Relaxed structures: Pnma CoB(110) on Im-3m W(100)

3 cells of CoB(110) on 7 of W(100), with [1-11] along [02-1]; the film is strained by +4.2% and −3.1% in the plane and +0.1% along its normal. The learned potential PET-MAD placed the film on the substrate, for up to three pairs of terminations. DFT then relaxed up to 6 Å on each side of the interface, with the rest of the substrate held and the rest of the film rigid, and the same atoms of each slab alone.

The interface (48 B, 48 Co and 56 W atoms), relaxed in r2SCAN+rVV10:
152
Lattice="3.1589 6.3177 0 -9.4765 3.1589 0 0 0 35.84" pbc="T T F"
W -4.732 1.579 6.924
W -1.573 1.579 6.924
W -7.891 4.738 6.924
W -4.732 4.738 6.924
W -1.573 4.738 6.924
W 1.586 4.738 6.924
W -4.732 7.897 6.924
W -9.474 3.159 8.319
W -6.315 3.159 8.319
W -3.156 3.159 8.319
W 0.002 3.159 8.319
W -6.315 6.318 8.319
W -3.156 6.318 8.319
W 0.002 6.318 8.319
W -4.738 1.579 9.97
W -1.579 1.579 9.97
W -7.897 4.738 9.97
W -4.738 4.738 9.97
W -1.579 4.738 9.97
W 1.58 4.738 9.97
W -4.738 7.897 9.97
W 0 0 11.514
W -6.318 3.159 11.514
W -3.159 3.159 11.514
W 0 3.159 11.514
W -6.318 6.318 11.514
W -3.159 6.318 11.514
W 0 6.318 11.514
W -1.588 1.582 13.099
W -7.9 4.743 13.073
W -4.737 4.738 13.104
W -1.586 4.746 13.116
W 1.578 4.74 13.101
W -4.733 7.898 13.099
W -1.579 7.893 13.099
W -6.308 3.147 14.668
W -3.166 3.176 14.692
W -0.013 3.186 14.674
W -6.302 6.335 14.689
W -3.17 6.301 14.706
W -0.003 6.311 14.7
W 3.141 6.309 14.657
W -7.881 4.755 16.055
W -4.753 1.59 16.214
W -1.591 1.595 16.232
W -4.772 4.739 16.296
W 1.58 4.736 16.285
W -1.58 4.751 16.31
W -4.75 7.882 16.274
W -9.431 3.221 17.808
W -3.15 3.203 17.84
W -6.437 3.101 17.904
W 0.037 3.076 17.865
W -3.164 6.258 17.921
W 0 6.315 17.89
W -6.322 6.419 18.01
B -7.851 4.784 18.158
B -1.646 7.83 18.461
B -1.6 1.511 18.631
Co -4.93 4.743 19.114
Co 1.609 4.892 19.221
Co -1.003 4.591 19.563
Co -3.357 1.802 19.716
B -1.439 6.521 19.823
Co -8.223 4.417 19.916
B -4.647 6.569 19.91
Co -3.028 7.836 19.92
Co -5.491 8.341 19.908
B -0.668 0.342 20.014
B 0.764 3.309 20.038
B -6.41 3.502 20.158
B -2.647 3.578 20.252
Co -0.993 2.285 20.486
Co -3.042 5.458 20.63
Co -6.729 6.459 20.823
Co -4.585 3.424 21.107
Co 0.708 6.49 21.069
B -5.074 5.332 21.246
B 2.315 5.26 21.213
B -2.879 2.198 21.505
B -1.101 5.512 21.452
B 0.979 2.327 21.552
B -6.355 2.406 21.615
Co 0.482 4.226 21.847
Co -1.533 7.439 21.898
Co -6.871 4.278 21.963
Co -4.198 7.012 22.139
Co 0.048 0.598 22.154
Co -2.034 3.841 22.282
B -0.451 2.556 22.636
B -2.544 5.781 22.63
B -4.671 8.9 22.655
B 1.448 5.831 22.79
B -5.948 5.899 22.771
B -3.84 2.75 22.882
Co -2.187 1.473 23.23
Co -4.297 4.709 23.2
Co -6.399 7.796 23.153
Co -0.637 5.76 23.53
Co -5.909 2.612 23.587
Co -8.039 5.774 23.564
B -6.379 4.542 23.952
B 0.991 4.542 23.952
B -1.115 7.7 23.952
B -0.323 1.526 24.127
B -2.429 4.685 24.127
B -4.535 7.844 24.127
Co -8.158 3.467 24.503
Co -0.787 3.467 24.503
Co -2.893 6.626 24.503
Co -3.376 2.968 24.852
Co -5.482 6.127 24.852
Co 1.889 6.127 24.852
B -1.753 1.731 25.239
B -3.859 4.89 25.239
B -5.965 8.049 25.239
B -5.152 1.923 25.44
B -7.258 5.082 25.44
B 0.113 5.081 25.44
Co -5.615 3.841 25.824
Co 1.755 3.841 25.824
Co -0.351 7 25.824
Co 0.141 1.785 26.129
Co -1.965 4.944 26.129
Co -4.071 8.103 26.129
B -7.692 3.739 26.529
B -0.321 3.739 26.529
B -2.427 6.898 26.529
B -1.623 0.692 26.766
B -3.728 3.851 26.766
B -5.834 7.01 26.766
Co -2.133 2.607 27.042
Co -4.239 5.766 27.042
Co -6.345 8.925 27.042
Co -4.672 2.199 27.481
Co -6.778 5.358 27.481
Co 0.593 5.358 27.481
B -5.187 4.105 27.912
B -7.293 7.264 27.912
B 0.077 7.264 27.912
B -8.516 4.35 28.071
B -1.145 4.35 28.071
B -3.251 7.509 28.071
Co -6.954 3.079 28.24
Co 0.416 3.079 28.24
Co -1.689 6.238 28.24
Co -0.988 1.061 28.625
Co -3.094 4.22 28.625
Co -5.2 7.378 28.625
B -1.48 2.906 28.95
B -3.586 6.065 28.95
B -5.692 9.224 28.95

The strained slab of Pnma CoB(110) alone (48 B and 48 Co atoms), relaxed in r2SCAN+rVV10:
96
Lattice="3.1589 6.3177 0 -9.4765 3.1589 0 0 0 23.04" pbc="T T F"
B -5.13 3.154 6.574
B -7.236 6.312 6.574
B 0.134 6.312 6.574
Co -3.558 1.939 6.849
Co -5.664 5.098 6.849
Co 1.706 5.098 6.849
Co -8.135 4.706 7.298
Co -0.764 4.706 7.298
Co -2.87 7.865 7.298
B -6.618 3.43 7.458
B 0.753 3.43 7.458
B -1.353 6.589 7.458
B -0.375 0.444 7.691
B -2.481 3.603 7.691
B -4.586 6.762 7.691
Co -0.906 2.335 8.107
Co -3.012 5.494 8.107
Co -5.118 8.653 8.107
Co -4.556 3.477 8.451
Co -6.662 6.636 8.451
Co 0.708 6.635 8.451
B -2.938 2.236 8.775
B -5.044 5.395 8.775
B 2.326 5.395 8.775
B -6.37 2.409 9.031
B 1.001 2.409 9.031
B -1.105 5.568 9.031
Co -6.822 4.328 9.408
Co 0.548 4.328 9.408
Co -1.558 7.487 9.408
Co 0.028 0.693 9.75
Co -2.078 3.851 9.75
Co -4.183 7.01 9.75
B -7.831 2.632 10.132
B -0.46 2.632 10.132
B -2.566 5.791 10.132
B -3.847 2.778 10.309
B -5.953 5.937 10.309
B 1.417 5.937 10.309
Co -2.216 1.546 10.693
Co -4.322 4.705 10.693
Co -6.428 7.864 10.693
Co -5.933 2.659 11.055
Co -8.038 5.818 11.055
Co -0.668 5.818 11.055
B -4.289 1.435 11.448
B -6.395 4.594 11.448
B 0.976 4.594 11.448
B -0.338 1.579 11.623
B -2.444 4.738 11.623
B -4.55 7.897 11.623
Co -8.173 3.52 11.999
Co -0.802 3.52 11.999
Co -2.908 6.678 11.999
Co -3.391 3.021 12.348
Co -5.497 6.179 12.348
Co 1.873 6.179 12.348
B -1.769 1.784 12.736
B -3.875 4.943 12.736
B -5.981 8.102 12.736
B -5.168 1.975 12.936
B -7.273 5.134 12.936
B 0.097 5.134 12.936
Co -5.631 3.894 13.32
Co 1.74 3.894 13.32
Co -0.366 7.053 13.32
Co 0.126 1.838 13.625
Co -1.98 4.997 13.625
Co -4.086 8.155 13.625
B -7.708 3.792 14.025
B -0.337 3.792 14.025
B -2.443 6.951 14.025
B -1.638 0.745 14.262
B -3.744 3.904 14.262
B -5.85 7.062 14.262
Co -2.148 2.66 14.538
Co -4.254 5.819 14.538
Co -6.36 8.978 14.538
Co -4.688 2.251 14.977
Co -6.793 5.41 14.977
Co 0.577 5.41 14.977
B -5.203 4.157 15.408
B -7.309 7.316 15.408
B 0.062 7.316 15.408
B -8.532 4.403 15.567
B -1.161 4.403 15.567
B -3.267 7.562 15.567
Co -6.97 3.132 15.736
Co 0.401 3.132 15.736
Co -1.705 6.291 15.736
Co -1.003 1.113 16.121
Co -3.109 4.272 16.121
Co -5.215 7.431 16.121
B -8.866 2.959 16.446
B -1.495 2.959 16.446
B -3.601 6.117 16.446

The interface (48 B, 48 Co and 56 W atoms), relaxed in r2SCAN+rVV10:
152
Lattice="3.1589 6.3177 0 -9.4765 3.1589 0 0 0 35.84" pbc="T T F"
W -4.732 1.579 6.869
W -1.573 1.579 6.869
W -7.891 4.738 6.869
W -4.732 4.738 6.869
W -1.573 4.738 6.869
W 1.586 4.738 6.869
W -4.732 7.897 6.869
W -9.474 3.159 8.264
W -6.315 3.159 8.264
W -3.156 3.159 8.264
W 0.002 3.159 8.264
W -6.315 6.318 8.264
W -3.156 6.318 8.264
W 0.002 6.318 8.264
W -4.738 1.579 9.914
W -1.579 1.579 9.914
W -7.897 4.738 9.914
W -4.738 4.738 9.914
W -1.579 4.738 9.914
W 1.58 4.738 9.914
W -4.738 7.897 9.914
W 0 0 11.458
W -6.318 3.159 11.458
W -3.159 3.159 11.458
W 0 3.159 11.458
W -6.318 6.318 11.458
W -3.159 6.318 11.458
W 0 6.318 11.458
W -4.733 1.588 13.049
W -1.58 1.582 13.042
W -7.896 4.742 13.043
W -1.586 4.749 13.05
W 1.58 4.737 13.041
W -4.736 4.745 13.054
W -4.731 7.899 13.053
W -6.304 3.16 14.648
W -3.154 3.173 14.623
W -0.006 3.17 14.615
W -6.308 6.31 14.596
W -3.156 6.337 14.636
W 0.007 6.319 14.62
W -6.316 9.474 14.614
W -4.71 1.59 16.247
W -1.548 1.569 16.192
W -7.926 4.739 16.188
W -4.709 4.736 16.242
W 1.6 4.721 16.189
W -1.608 4.791 16.21
W -4.767 7.892 16.231
W -6.387 6.248 17.631
W -3.04 3.137 17.738
W 0.191 6.217 17.707
W -6.465 3.156 17.816
W -0.217 3.253 17.822
W -9.368 3.243 17.918
W -3.173 6.57 17.876
Co -5.135 4.732 19.137
Co 1.812 4.511 19.23
Co -3.715 1.321 19.421
B -7.719 3.186 19.613
B 1.34 6.505 19.586
B -3.992 3.247 19.709
B -5.983 6.511 19.75
B -2.147 6.522 19.833
B 0.106 3.387 19.935
Co -7.828 5.206 19.996
Co -5.944 2.198 20.061
Co -0.475 5.262 20.159
Co -1.984 3.259 20.31
Co 0.003 0.095 20.513
Co -4.053 6.456 20.579
B -0.383 1.997 20.892
B -2.468 5.149 20.881
B -4.652 8.35 20.926
B -5.915 5.316 21.048
B 1.425 5.365 21.068
B -3.832 2.233 21.154
Co -2.202 0.995 21.435
Co -4.277 4.152 21.445
Co -6.423 7.281 21.473
Co 0.516 3.647 21.845
Co -6.898 3.685 21.825
Co -1.618 6.851 21.813
B -5.287 2.468 22.224
B -7.358 5.585 22.185
B -0.001 5.604 22.208
B -1.296 2.57 22.365
B -3.381 5.743 22.393
B -5.52 8.903 22.4
Co -1.757 4.493 22.735
Co 0.344 1.344 22.773
Co -3.872 7.684 22.769
Co -3.36 2.474 23.127
Co -5.451 5.627 23.115
Co 1.899 5.633 23.111
B -1.714 1.24 23.515
B -3.814 4.399 23.526
B -5.926 7.553 23.529
B -7.234 4.544 23.68
B 0.131 4.547 23.694
B -1.975 7.704 23.689
Co -5.636 3.32 24.064
Co -7.742 6.479 24.064
Co -0.371 6.479 24.064
Co -8.195 2.846 24.438
Co -0.824 2.846 24.438
Co -2.93 6.005 24.438
B 0.803 1.615 24.796
B -1.303 4.774 24.796
B -3.409 7.933 24.796
B -2.63 1.764 24.985
B -4.736 4.923 24.985
B -6.842 8.082 24.985
Co -0.975 0.54 25.372
Co -3.081 3.699 25.372
Co -5.187 6.857 25.372
Co -4.668 1.675 25.73
Co -6.774 4.834 25.73
Co 0.597 4.834 25.73
B -5.153 3.589 26.138
B -7.259 6.748 26.138
B 0.112 6.748 26.138
B -8.546 3.752 26.278
B -1.175 3.752 26.278
B -3.281 6.911 26.278
Co -6.916 2.526 26.602
Co 0.454 2.526 26.602
Co -1.652 5.685 26.602
Co -2.195 2.042 27.038
Co -4.301 5.201 27.038
Co -6.407 8.36 27.038
B -0.559 0.807 27.367
B -2.665 3.966 27.367
B -4.771 7.125 27.367
B -6.03 4.149 27.704
B 1.341 4.149 27.704
B -0.765 7.308 27.704
Co -4.426 2.912 27.988
Co -6.532 6.071 27.988
Co 0.838 6.071 27.988
Co -8.03 4.047 28.226
Co -0.66 4.047 28.226
Co -2.766 7.206 28.226
B -6.463 2.744 28.645
B 0.907 2.744 28.645
B -1.199 5.903 28.645
B -2.36 3.011 28.843
B -4.466 6.17 28.843
B 2.905 6.17 28.843
Co -0.787 1.753 29.014
Co -2.893 4.912 29.014
Co -4.998 8.07 29.014

The strained slab of Pnma CoB(110) alone (48 B and 48 Co atoms), relaxed in r2SCAN+rVV10:
96
Lattice="3.1589 6.3177 0 -9.4765 3.1589 0 0 0 23.04" pbc="T T F"
Co -3.494 1.312 6.695
Co -5.6 4.471 6.695
Co 1.77 4.471 6.695
B -4.039 3.211 6.904
B -6.145 6.369 6.904
B 1.226 6.369 6.904
B -7.279 3.481 7.11
B 0.091 3.481 7.11
B -2.015 6.639 7.11
Co -5.717 2.181 7.538
Co -7.823 5.34 7.538
Co -0.452 5.34 7.538
Co -9.309 3.318 7.752
Co -1.939 3.318 7.751
Co -4.044 6.477 7.752
B -0.357 2.084 8.064
B -2.463 5.243 8.064
B -4.569 8.401 8.064
B -3.715 2.237 8.371
B -5.821 5.395 8.371
B 1.55 5.396 8.371
Co -2.108 1.004 8.7
Co -4.214 4.163 8.7
Co -6.319 7.322 8.7
Co -6.854 3.709 9.155
Co 0.517 3.709 9.155
Co -1.589 6.868 9.155
B -5.225 2.484 9.496
B -7.331 5.643 9.496
B 0.04 5.643 9.496
B -1.269 2.628 9.614
B -3.375 5.787 9.614
B -5.481 8.946 9.614
Co 0.371 1.393 10.025
Co -1.735 4.552 10.025
Co -3.84 7.711 10.025
Co -3.311 2.507 10.386
Co -5.417 5.666 10.386
Co 1.954 5.666 10.386
B -1.67 1.281 10.776
B -3.776 4.44 10.776
B -5.881 7.599 10.776
B -7.202 4.586 10.972
B 0.168 4.586 10.972
B -1.938 7.745 10.972
Co -5.598 3.358 11.336
Co -7.704 6.516 11.336
Co -0.334 6.516 11.336
Co -8.157 2.883 11.71
Co -0.786 2.883 11.71
Co -2.892 6.042 11.71
B -8.635 4.811 12.068
B -1.265 4.811 12.068
B -3.371 7.97 12.068
B -2.592 1.801 12.257
B -4.698 4.96 12.257
B -6.804 8.119 12.257
Co -0.937 0.577 12.643
Co -3.043 3.736 12.643
Co -5.149 6.895 12.643
Co -4.631 1.713 13.001
Co -6.737 4.872 13.001
Co 0.634 4.872 13.001
B -5.115 3.627 13.41
B -7.221 6.785 13.41
B 0.149 6.785 13.41
B -8.508 3.79 13.549
B -1.137 3.79 13.549
B -3.243 6.949 13.549
Co -6.879 2.563 13.874
Co 0.492 2.563 13.874
Co -1.614 5.722 13.874
Co -2.157 2.079 14.31
Co -4.263 5.238 14.31
Co -6.369 8.397 14.31
B -0.521 0.845 14.639
B -2.627 4.003 14.639
B -4.733 7.162 14.639
B -5.992 4.186 14.975
B 1.378 4.186 14.975
B -0.728 7.345 14.975
Co -4.389 2.949 15.26
Co -6.495 6.108 15.26
Co 0.876 6.108 15.26
Co -7.993 4.084 15.497
Co -0.622 4.084 15.497
Co -2.728 7.243 15.497
B -6.426 2.782 15.917
B 0.945 2.782 15.917
B -1.161 5.941 15.917
B -2.322 3.049 16.114
B -4.428 6.207 16.114
B 2.943 6.207 16.114
Co -0.749 1.79 16.286
Co -2.855 4.949 16.286
Co -4.961 8.108 16.286
